Relaxed structures: WTeS on MoTe2

In the stack, the two sheets are strained by up to about 3% to share a cell.

The stack (Mo12S13Te37W13), relaxed in r2SCAN+rVV10:
75
Lattice="12.1748 0 0 -6.0874 10.5437 0 0 0 24.5633" pbc="T T F"
Te 2.029 0 6.99
Te 8.117 0 6.99
Te -1.015 1.757 6.99
Te 5.073 1.757 6.99
Te 2.029 3.515 6.99
Te 8.117 3.514 6.99
Te -1.014 5.272 6.991
Te 5.073 5.272 6.99
Te -4.058 7.029 6.99
Te 2.029 7.029 6.991
Te -1.015 8.786 6.99
Te 5.073 8.786 6.99
Mo -0.001 0 8.793
Mo 6.087 0.001 8.795
Mo 3.044 1.759 8.794
Mo 9.13 1.757 8.795
Mo -0.001 3.515 8.796
Mo 6.088 3.515 8.795
Mo -3.043 5.271 8.795
Mo 3.044 5.272 8.796
Mo 0 7.029 8.796
Mo 6.088 7.028 8.794
Mo -3.043 8.787 8.794
Mo 3.043 8.785 8.795
Te 2.028 0.003 10.595
Te 5.073 1.76 10.604
Te 11.155 1.756 10.6
Te 2.026 3.516 10.603
Te 8.117 3.514 10.606
Te -1.015 5.273 10.605
Te 5.076 5.269 10.604
Te -4.053 7.029 10.598
Te 2.03 7.027 10.605
Te -1.012 8.791 10.603
Te 5.074 8.782 10.596
Te 2.027 10.542 10.604
S 5.463 0.436 14.199
S 8.74 1.253 14.199
S -0.154 2.065 14.204
S 3.122 2.873 14.2
S 6.396 3.685 14.197
S -2.499 4.496 14.198
S 0.78 5.308 14.198
S 4.051 6.121 14.2
S 7.328 6.928 14.206
S -1.563 7.735 14.202
S 1.714 8.552 14.199
S 4.991 9.365 14.209
S -3.903 10.17 14.211
W 0.31 0.171 15.669
W 3.59 0.981 15.668
W 6.866 1.792 15.667
W 10.144 2.604 15.668
W 1.248 3.415 15.669
W 4.525 4.226 15.668
W 7.802 5.035 15.667
W -1.094 5.846 15.669
W 2.183 6.659 15.669
W 5.459 7.47 15.67
W -3.436 8.279 15.67
W -0.158 9.091 15.669
W 3.118 9.904 15.669
Te 5.461 0.441 17.552
Te 8.739 1.251 17.552
Te -0.158 2.062 17.553
Te 3.119 2.873 17.552
Te 6.398 3.685 17.552
Te -2.5 4.496 17.552
Te 0.778 5.306 17.553
Te 4.057 6.118 17.553
Te 7.334 6.929 17.553
Te -1.563 7.74 17.553
Te 1.715 8.551 17.553
Te 4.993 9.362 17.554
Te -3.905 10.173 17.553
